Relaxed crystal structures

Pt2FeIn (P4/mmm), relaxed in r2SCAN:
{"group": "P4/mmm", "cell": {"a": 2.991, "c": 7.094}, "sites": [["Fe", "1a", 0, 0, 0], ["In", "1b", 0, 0, 0.5], ["Pt", "2h", 0.5, 0.5, 0.2241]]}
